Relaxed structures from a DFT study of one Ta atom on free-standing monolayer 1T-ZrS2 with two S vacancies, one in each face and as close as they can be

They can include metastable forms and reference structures, such as a clean host or a free molecule. Learned potentials proposed many of the starting structures, and made any amorphous part.

A slab (S30TaZr16, net moment 3 μB), relaxed in r2SCAN+rVV10:
47
Lattice="14.7135 0 0 -7.3568 12.7423 0 0 0 17" pbc="T T F"
S 4.663 2.738 6.521
S 0.842 2.897 6.489
S 8.112 2.751 6.72
S 11.894 2.493 6.816
S -1.01 5.946 6.799
S 2.804 5.991 6.764
Ta 6.57 10.817 6.838
S 6.471 5.995 6.865
S 10.076 5.957 6.973
S 0.946 9.115 6.968
S -0.917 12.059 6.985
S -2.804 9.093 7.098
S 4.714 9.272 7.053
S -6.272 12.565 7.214
S 8.295 9.233 7.32
S 3.058 12.22 7.255
Zr 2.799 1.835 7.731
Zr -0.808 1.517 7.91
Zr 9.774 1.744 8.087
Zr 0.936 4.879 8.093
Zr 6.28 1.555 8.198
Zr 4.635 4.901 8.198
Zr 11.946 4.729 8.269
Zr 2.892 8.062 8.345
Zr 8.201 4.901 8.369
Zr -0.833 7.918 8.363
Zr 1.12 11.167 8.485
Zr -4.588 7.984 8.626
Zr 6.397 8.027 8.556
Zr -2.491 10.996 8.656
Zr 4.806 11.14 8.907
Zr 7.979 10.999 9.272
S 4.184 0.561 9.392
S 2.688 3.583 9.433
S -0.851 3.555 9.469
S 8.183 0.642 9.72
S 10.108 3.628 9.678
S 6.322 3.683 9.657
S 0.966 6.823 9.708
S 4.491 6.743 9.828
S -2.685 6.766 9.82
S 13.694 0.153 10.037
S 8.303 6.764 9.963
S -0.783 10.015 9.995
S 2.695 9.999 10.001
S -4.49 10.09 10.078
S 6.298 9.633 10.511
